Relaxed structures: amorphous Si25Ag6Se69

A learned potential made each cell by melting and quenching, and DFT then relaxed it at 0 K.

A cell of the glass, with its volume free (6 Ag, 69 Se and 25 Si atoms), relaxed in r2SCAN+rVV10:
100
Lattice="14.0843 0 0 0 14.0843 0 0 0 14.0843" pbc="T T T"
Se 5.416 0.56 0.062
Se 6.658 10.988 0.156
Se 12.149 6.8 0.329
Si 13.392 4.912 0.73
Ag 0.669 13.459 0.688
Se 11.856 13.594 0.716
Se 12.127 3.014 0.998
Se 10.404 10.438 1.015
Se 7.423 1.189 1.254
Se 1.574 1.559 1.732
Si 0.59 9.199 1.681
Se 5.783 8.13 2.007
Si 11.881 11.804 2.031
Se 3.957 11.511 2.206
Ag 10.326 0.697 2.32
Se 12.83 7.941 2.253
Ag 9.895 3.823 2.4
Se 0.081 11.322 2.389
Si 13.936 2.68 2.505
Se 6.026 2.614 2.578
Se 7.206 4.685 2.614
Se 0.353 4.923 2.752
Se 9.476 9.112 2.769
Se 2.108 8.257 3.121
Si 4.12 9.382 3.121
Se 7.361 12.413 3.665
Se 5.019 12.878 3.799
Se 9.293 1.91 4.243
Se 11.071 12.241 4.161
Se 3.684 3.791 4.257
Se 13.08 1.721 4.41
Se 11.307 5.155 4.617
Si 10.431 10.103 4.616
Si 6.969 5.284 4.843
Se 8.099 7.265 4.922
Si 11.172 2.846 5.06
Se 5.033 9.255 5.13
Se 2.386 0.557 5.245
Se 12.344 8.937 5.22
Se 4.742 5.651 5.303
Se 6.024 1.553 5.771
Si 3.809 2.187 5.94
Ag 3.18 10.762 5.875
Si 7.777 11.93 5.871
Si 9.64 5.928 6.03
Se 9.033 10.099 6.416
Se 8.111 4.304 6.591
Se 1.009 11.618 6.698
Se 8.905 13.728 6.865
Se 11.766 2.322 7.212
Se 5.922 12.065 7.223
Si 1.901 13.532 7.213
Si 6.695 0.138 7.42
Si 12.262 8.334 7.401
Se 0.32 7.455 7.528
Se 3.279 3.365 7.821
Se 10.494 6.918 7.946
Se 0.469 0.769 8.544
Se 12.195 10.251 8.648
Se 5.075 8.771 8.74
Se 3.681 13.804 8.695
Se 10.114 3.109 8.772
Si 2.53 1.652 9.118
Se 6.891 1.289 9.367
Se 9.156 12.245 9.371
Se 7.236 8.965 9.569
Si 0.923 7.938 9.693
Se 13.637 3.983 9.829
Se 2.493 6.307 10.098
Se 5.921 5.53 10.223
Se 1.78 10.018 10.154
Si 4.517 7.317 10.405
Si 11.576 3.247 10.503
Si 7.577 13.488 10.459
Si 12.173 9.398 10.76
Ag 1.029 13.539 10.769
Se 11.689 1.085 11.122
Se 13.25 7.433 11.061
Se 5.595 12.461 11.073
Se 2.768 2.506 11.231
Se 10.059 8.735 11.287
Si 0.594 3.152 11.69
Se 9.307 10.964 11.688
Ag 6.931 10.01 11.856
Se 10.77 4.729 12.075
Se 12.832 11.117 12.125
Se 7.398 3.13 12.163
Se 4.717 8.711 12.332
Si 0.987 10.561 12.272
Si 6.411 5.164 12.415
Se 13.638 1.258 12.49
Se 8.533 13.828 12.499
Se 2.131 12.4 12.805
Si 6.49 12.908 13.148
Se 1.006 4.744 13.254
Se 9.349 3.34 13.434
Se 7.704 6.757 13.419
Se 4.536 5.267 13.738
Se 1.441 8.796 13.694
Si 5.55 7.293 14.026

A cell of the glass, with its volume free (6 Ag, 69 Se and 25 Si atoms), relaxed in r2SCAN+rVV10:
100
Lattice="13.9931 0 0 0 13.9931 0 0 0 13.9931" pbc="T T T"
Se 8.17 9.64 0.154
Si 7.371 4.221 0.33
Se 4.383 8.131 0.258
Ag 3.761 5.424 0.498
Se 0.851 12.949 0.461
Se 1.271 4.826 0.731
Se 5.424 12.084 0.679
Se 1.34 9.436 1.105
Se 13.581 0.805 1.26
Se 9.986 2.074 1.26
Se 7.516 6.312 1.315
Si 13.713 11.118 1.253
Se 11.878 3.476 1.644
Se 12.852 7.682 1.955
Se 7.022 2.934 2.204
Se 10.525 7.167 2.34
Se 3.638 1.97 2.508
Si 4.321 8.67 2.52
Se 2.937 10.538 2.601
Si 6.46 11.43 2.639
Se 8.738 11.64 2.634
Se 4.908 3.971 2.708
Se 6.369 9.194 3.278
Se 12.556 11.534 3.301
Si 0.408 1.055 3.386
Se 1.857 2.8 3.836
Se 3.427 7.005 3.758
Si 11.938 3.401 3.908
Se 9.5 13.523 3.904
Se 1.789 13.358 4.058
Se 5.215 12.555 4.179
Se 13.256 5.158 4.542
Se 10.255 7.592 4.722
Se 1.337 9.574 4.72
Si 0.379 11.674 4.707
Se 12.646 1.412 4.804
Se 9.944 3.905 4.895
Se 7.855 0.643 5.316
Ag 11.505 9.847 5.391
Se 6.414 5.711 5.482
Si 11.264 5.649 5.559
Si 4.63 6.933 5.8
Se 7.928 10.722 5.9
Si 6.752 12.679 5.892
Se 13.754 8.735 6.443
Se 13.86 12.381 6.831
Se 6.053 2.334 6.898
Se 2.728 6.471 7.099
Se 5.317 8.747 7.104
Se 10.556 13.404 7.192
Se 2.738 0.969 7.478
Se 2.667 10.553 7.75
Se 10.926 11.129 7.749
Se 11.702 5.827 7.825
Ag 7.099 6.664 7.925
Si 0.404 10.396 7.866
Se 5.603 12.665 7.865
Si 8.723 10.363 8.012
Si 4.949 0.879 8.164
Si 3.324 8.385 8.19
Se 9.853 2.543 8.396
Se 9.217 8.187 8.36
Se 13.166 1.999 8.458
Ag 7.355 3.539 8.843
Si 11.258 0.767 8.904
Si 11.787 3.776 8.856
Se 5.368 5.206 9.337
Se 2.116 3.498 9.431
Se 1.828 13.929 9.426
Se 13.535 10.069 9.925
Si 7.931 11.458 9.934
Se 8.173 13.73 9.868
Ag 3.347 11.807 10.023
Se 5.069 1.2 10.437
Se 3.07 8.109 10.416
Si 2.827 1.67 10.616
Se 8.628 4.763 10.804
Se 12.176 4.736 10.918
Ag 9.488 7.735 10.972
Se 11.616 0.121 11.084
Se 9.8 10.798 11.135
Se 2.168 5.028 11.219
Si 6.526 5.41 11.231
Si 1.376 9.52 11.264
Se 6.068 11.073 11.252
Si 9.641 13.051 11.459
Se 6.607 7.657 11.635
Se 13.105 2.966 12.18
Se 2.402 11.156 12.312
Se 0.403 7.864 12.642
Se 2.411 1.713 12.833
Si 1.207 3.724 12.818
Se 5.558 4.127 12.909
Se 10.729 7.054 13.145
Se 9.209 3.309 13.294
Si 7.142 11.508 13.28
Se 8.642 13.279 13.499
Si 12.401 8.354 13.779
Se 12.021 10.636 13.799
Si 6.662 7.903 13.896

A cell of the glass, with its volume free (6 Ag, 69 Se and 25 Si atoms), relaxed in r2SCAN+rVV10:
100
Lattice="14.2177 0 0 0 14.2177 0 0 0 14.2177" pbc="T T T"
Se 12.805 8.092 0.147
Se 7.289 2.806 0.291
Se 9.62 8.684 0.448
Si 0.669 5.271 0.45
Se 3.882 6.452 0.507
Se 0.709 12.91 0.516
Se 12.645 5.642 0.635
Se 7.692 9.99 0.728
Se 11.316 2.831 0.792
Se 3.928 10.863 0.859
Se 10.489 0.589 1.139
Se 1.124 3.16 1.157
Se 1.546 10.718 1.169
Ag 11.167 11.622 1.184
Se 8.535 12.108 1.453
Ag 3.591 3.917 1.587
Se 1.833 6.902 1.653
Se 13.46 8.872 2.236
Si 0.257 13.169 2.741
Si 11.072 3.422 2.984
Ag 11.253 9.451 3.211
Si 11.042 0.15 3.32
Se 5.388 3.598 3.449
Se 11.829 5.508 3.447
Se 8.854 3.256 3.503
Se 12.387 12.508 3.453
Se 3.591 0.311 3.615
Se 5.74 7.278 3.627
Se 1.512 11.584 3.711
Si 8.51 11.745 3.749
Se 1.047 0.833 3.799
Se 12.214 1.858 4.244
Se 6.256 11.888 4.225
Se 9.269 9.884 4.63
Se 9.216 13.8 4.561
Si 5.735 5.343 4.884
Se 2.681 8.984 4.932
Se 4.388 1.811 5.116
Se 1.983 3.816 5.133
Si 4.664 7.958 5.54
Si 9.233 3.916 5.649
Se 0.553 5.632 5.679
Se 11.074 5.264 5.784
Ag 1.528 13.347 5.786
Se 13.349 8.561 6.056
Si 6.31 11.236 6.403
Se 7.338 4.906 6.46
Se 4.297 5.982 6.56
Si 1.258 9.134 6.761
Se 6.166 9.001 6.891
Se 9.543 2.028 6.995
Se 11.799 11.775 7.059
Si 1.654 2.774 7.151
Se 2.866 0.883 7.299
Se 13.673 2.262 7.326
Se 4.556 12.379 7.283
Se 1.398 11.397 7.522
Si 12.015 9.588 7.721
Si 1.026 5.889 7.918
Se 10.023 8.498 7.893
Se 7.885 11.897 7.951
Se 2.03 7.901 8.52
Si 13.537 11.759 8.518
Si 10.552 3.026 8.763
Se 2.321 4.217 8.797
Se 9.849 5.198 8.896
Si 12.815 3.576 8.951
Se 13.248 5.836 9.02
Si 5.883 12.06 9.12
Se 13.135 9.845 9.685
Se 13.811 13.605 9.801
Se 5.21 10.006 9.932
Si 9.563 8.504 10.161
Se 11.492 13.618 10.334
Se 7.557 7.373 10.395
Si 11.031 1.64 10.614
Se 7.017 3.473 10.622
Si 8.44 5.291 10.647
Se 6.083 13.735 10.633
Se 2.867 1.449 10.963
Se 4.443 6.179 11.073
Se 12.94 2.806 11.157
Se 9.214 10.529 11.164
Ag 4.227 3.636 11.531
Se 11.222 7.663 11.472
Se 2.628 12.189 11.718
Si 4.081 13.953 11.812
Se 9.48 1.075 12.201
Se 5.836 10.147 12.21
Se 1.064 5.518 12.426
Se 2.07 8.884 12.42
Si 8.31 3.018 12.461
Se 9.586 4.891 12.584
Si 2.995 6.754 12.602
Si 10.612 9.536 12.712
Si 3.689 10.455 12.809
Ag 1.908 2.356 13.112
Se 12.342 10.834 13.25
Se 5.042 2.414 13.94
Se 4.653 0.048 14.032

A cell of the glass, with its volume free (6 Ag, 69 Se and 25 Si atoms), relaxed in r2SCAN+rVV10:
100
Lattice="14.0343 0 0 0 14.0343 0 0 0 14.0343" pbc="T T T"
Si 3.739 1.301 0.034
Se 2.602 13.281 0.108
Se 1.084 9.133 0.593
Se 8.445 10.804 0.572
Se 11.872 3.836 0.842
Se 9.579 1.239 0.931
Se 3.969 6.649 1.29
Si 1.7 7.027 1.339
Se 7.151 7.44 1.319
Se 4.874 10.17 1.276
Se 12.181 11.404 1.396
Se 6.161 13.602 1.45
Se 4.753 1.487 2.148
Si 7.001 9.685 2.061
Si 11.24 2.114 2.249
Si 10.091 11.072 2.166
Se 6.934 4.041 2.435
Se 8.412 5.857 2.615
Se 13.12 0.862 2.687
Si 5.303 11.921 2.722
Se 9.686 9.064 3.154
Si 12.233 12.846 3.205
Se 11.664 6.404 3.436
Se 3.436 3.699 3.469
Se 1.437 7.142 3.63
Se 9.946 12.849 3.622
Si 5.378 4.611 4.047
Se 6.861 10.798 4.033
Se 3.516 12.557 4.019
Se 10.379 2.703 4.33
Se 5.327 6.911 4.328
Si 13.662 6.032 4.434
Se 0.09 3.783 4.558
Se 13.53 11.981 4.83
Se 10.594 9.51 5.338
Se 6.68 0.337 5.439
Si 11.23 7.324 5.5
Si 12.245 2.996 5.67
Ag 1.096 13.842 5.667
Si 4.552 13.443 5.874
Ag 2.775 3.25 6.001
Se 6.141 4.064 6.205
Se 9.406 6.101 6.209
Si 5.349 6.173 6.461
Se 13.29 7.029 6.46
Ag 11.557 12.403 6.462
Se 3.012 5.979 6.816
Se 3.117 0.794 6.905
Se 12.997 1.157 6.867
Se 5.023 11.623 7.208
Se 9.174 12.079 7.535
Si 7.536 13.768 7.463
Se 11.677 4.171 7.562
Se 0.33 9.811 7.704
Se 6.385 7.631 7.874
Se 12.069 9.878 8.059
Si 8.545 6.883 8.226
Se 1.216 11.95 8.16
Si 13.211 2.832 8.555
Se 8.687 1.303 8.679
Se 3.295 8.713 8.732
Se 1.359 3.386 8.769
Se 5.91 13.045 8.874
Si 2.787 6.481 9.037
Se 9.314 8.796 9.137
Se 8.956 4.901 9.392
Si 9.75 13.414 9.368
Se 12.031 13.522 9.514
Se 0.7 5.908 9.876
Se 4.342 5.091 10.034
Ag 11.6 8.395 10.11
Si 1.592 12.125 10.411
Se 1.473 0.348 10.63
Si 4.09 9.441 10.731
Se 12.909 2.921 10.824
Se 0.032 8.123 10.873
Ag 3.131 2.803 11.016
Se 6.336 9.648 10.991
Se 3.642 11.592 11.249
Se 7.56 4.277 11.261
Se 10.623 2.339 11.371
Se 6.829 7.314 11.352
Se 8.862 12.859 11.395
Si 12.381 12.726 11.637
Se 0.003 11.152 11.737
Si 4.766 6.366 11.912
Se 10.698 7.095 12.116
Se 10.579 11.366 12.054
Se 3.3 8.029 12.314
Se 5.139 1.728 12.385
Si 1.099 0.448 12.935
Si 13.924 7.812 13.208
Se 12.879 0.198 13.287
Ag 8.588 8.104 13.281
Se 8.593 4.623 13.354
Se 1.747 2.53 13.618
Si 10.226 2.967 13.55
Se 4.469 4.978 13.713
Se 11.793 8.343 13.791
Se 0.576 5.741 13.864

A cell of the glass, with its volume free (6 Ag, 69 Se and 25 Si atoms), relaxed in r2SCAN+rVV10:
100
Lattice="13.9645 0 0 0 13.9645 0 0 0 13.9645" pbc="T T T"
Se 7.519 0.245 0.029
Se 12.05 9.949 0.266
Si 7.275 10.859 0.256
Se 5.761 12.583 0.442
Se 6.209 8.825 0.579
Se 10.231 5.504 0.719
Si 1.241 12.077 1.168
Se 11.518 13.803 1.178
Se 3.199 10.959 1.297
Se 1.438 3.448 1.487
Si 10.657 3.402 1.533
Se 8.947 11.321 1.64
Si 12.259 5.886 1.75
Se 2.493 7.597 1.869
Se 1.615 0.161 2.106
Se 4.988 4.457 2.078
Se 10.58 9.376 2.254
Se 8.778 2.628 2.567
Se 13.675 11.296 2.707
Se 12.417 3.88 2.893
Se 12.616 7.789 2.928
Si 2.918 4.33 2.983
Se 5.809 8.929 2.958
Se 5.688 1.024 3.123
Se 1.909 6.228 3.714
Si 0.178 13.318 3.727
Si 5.375 3.098 3.889
Se 6.456 6.839 3.904
Ag 7.551 10.687 4.038
Se 8.826 13.352 4.262
Se 12.367 0.515 4.373
Si 8.916 3.704 4.577
Se 10.026 5.703 4.636
Se 5.315 11.857 4.658
Se 9.496 9.169 4.849
Si 6.578 13.656 4.774
Se 3.343 3.208 4.954
Si 8.375 7.241 5.141
Se 6.805 4.061 5.389
Se 1.714 13.066 5.446
Ag 12.295 8.152 5.511
Se 0.02 3.556 5.995
Se 12.617 10.771 6.09
Si 9.039 0.458 6.239
Se 10.072 2.489 6.168
Se 2.143 9.608 6.151
Ag 1.551 1.464 6.63
Si 0.732 11.353 6.697
Se 6.849 0.642 6.866
Ag 12.7 1.086 6.855
Se 5.843 9.446 6.975
Se 4.526 5.992 7.356
Se 8.184 6.898 7.406
Se 13.77 7.005 7.478
Si 3.777 10.169 7.628
Se 10.421 13.232 7.623
Si 13.745 4.728 7.804
Se 4.135 12.418 7.83
Si 6.07 7.506 8.127
Se 11.325 4.664 8.267
Ag 11.856 9.763 8.32
Se 8.528 12.065 8.569
Se 7.278 4.003 8.778
Se 4.882 4.292 8.934
Se 0.538 11.934 8.918
Se 2.583 1.237 9.061
Se 9.405 9.938 9.196
Se 12.853 1.322 9.509
Se 2.957 9.124 9.472
Si 2.611 12.826 9.503
Se 1.127 4.529 9.628
Se 13.014 7.684 9.698
Si 11.28 2.981 9.955
Se 9.493 1.617 10.126
Si 0.906 2.315 10.19
Si 11.342 6.077 10.173
Se 6.095 7.554 10.416
Se 6.034 0.992 10.634
Si 7.513 2.717 10.592
Se 9.425 7.021 10.677
Se 4.888 9.673 10.716
Si 9.819 10.435 11.442
Se 3.478 12.407 11.474
Se 11.039 12.376 11.534
Se 11.829 4.338 11.648
Se 7.624 10.821 11.968
Se 0.801 2.106 12.438
Se 10.855 8.618 12.396
Se 1.635 8.589 12.572
Se 7.232 3.636 12.662
Se 3.138 5.291 12.691
Si 6.13 1.627 12.83
Se 0.375 12.238 12.992
Ag 3.858 9.78 13.131
Si 2.579 3.233 13.471
Si 12.126 12.201 13.557
Se 10.998 1.813 13.811
Se 13.477 6.045 13.755
Se 4.114 1.567 13.884
Si 1.673 6.769 13.851

A cell of the glass, with its volume free (6 Ag, 69 Se and 25 Si atoms), relaxed in r2SCAN+rVV10:
100
Lattice="14.1724 0 0 0 14.1724 0 0 0 14.1724" pbc="T T T"
Se 11.806 8.09 0.012
Se 6.898 13.242 0.098
Se 12.983 0.27 0.239
Se 3.743 11.899 0.245
Se 9.723 10.947 0.266
Se 8.057 7.504 0.39
Se 11.416 1.975 0.711
Se 6.13 4.223 0.71
Si 13.259 9.806 0.666
Se 3.45 1.642 0.841
Se 1.246 9.019 0.787
Si 9.853 8.81 1.038
Si 8.017 11.836 1.518
Si 2.265 10.912 1.671
Se 1.073 12.839 1.83
Si 4.33 3.457 1.913
Se 9.758 4.601 1.857
Si 0.869 4.038 2.134
Se 2.888 5.205 2.235
Se 6.418 10.393 2.25
Si 7.638 3.938 2.436
Si 8.695 6.534 2.44
Se 12.557 10.381 2.784
Se 7.972 1.722 2.856
Se 13.558 5.489 3.096
Se 0.996 1.981 3.209
Se 9.863 8.29 3.276
Si 13.723 12.261 3.408
Se 11.802 13.469 3.404
Se 3.388 10.379 3.612
Se 8.691 12.607 3.592
Se 7.185 5.677 3.904
Si 6.574 11.878 4.01
Se 4.63 3.03 4.141
Se 5.082 13.658 4.07
Si 6.257 1.445 4.327
Se 11.661 1.449 4.47
Si 13.753 2.253 4.973
Si 13.419 4.535 5.166
Si 1.875 10.335 5.331
Se 0.989 8.252 5.503
Se 0.397 12.089 5.477
Se 11.338 5.129 5.887
Se 6.292 10.608 5.857
Se 7.417 2.086 6.215
Se 1.075 4.949 6.46
Se 0.399 1.342 6.925
Se 10.212 0.711 7.107
Se 6.728 12.528 7.184
Se 12.249 7.202 7.307
Se 8.834 8.786 7.255
Se 10.556 11.429 7.344
Se 2.781 10.547 7.419
Se 5.404 4.959 7.536
Ag 11.272 3.045 7.571
Si 1.26 8.837 7.735
Se 11.918 13.367 7.704
Se 4.375 1.094 7.773
Si 5.974 2.744 7.886
Si 0.571 3.353 8.093
Si 10.195 7.27 8.347
Se 13.355 9.599 8.336
Se 9.102 5.25 8.385
Si 8.625 12.149 8.387
Se 2.203 7.056 8.832
Se 8.863 0.118 9.091
Si 6.933 5.773 9.069
Se 12.985 3.689 9.399
Ag 13.587 6.213 9.529
Si 8.302 9.007 9.476
Se 2.323 3.527 9.628
Si 3.131 1.407 9.692
Se 1.583 13.87 9.714
Se 7.323 2.652 9.765
Se 6.339 7.884 9.76
Se 8.037 11.081 10.344
Se 10.189 8.105 10.48
Ag 13.225 9.009 10.798
Se 6.394 4.561 10.939
Se 2.141 10.028 10.972
Se 11.315 1.272 11.136
Si 2.184 7.708 11.088
Se 4.438 10.534 11.195
Se 4.569 1.255 11.469
Se 11.975 12.026 11.722
Se 0.856 0.301 11.943
Se 0.182 7.026 11.954
Se 10.759 4.754 12.194
Se 3.898 6.796 12.166
Si 12.799 14.117 12.168
Ag 8.311 5.497 12.535
Si 10.576 2.612 12.845
Se 8.615 13.977 12.824
Se 3.302 2.741 12.921
Se 13.755 10.989 12.92
Se 8.342 2.162 13.022
Ag 2.263 5.325 13.415
Se 4.803 10.027 13.416
Ag 12.568 5.456 13.944
Se 0.351 3.78 14.143
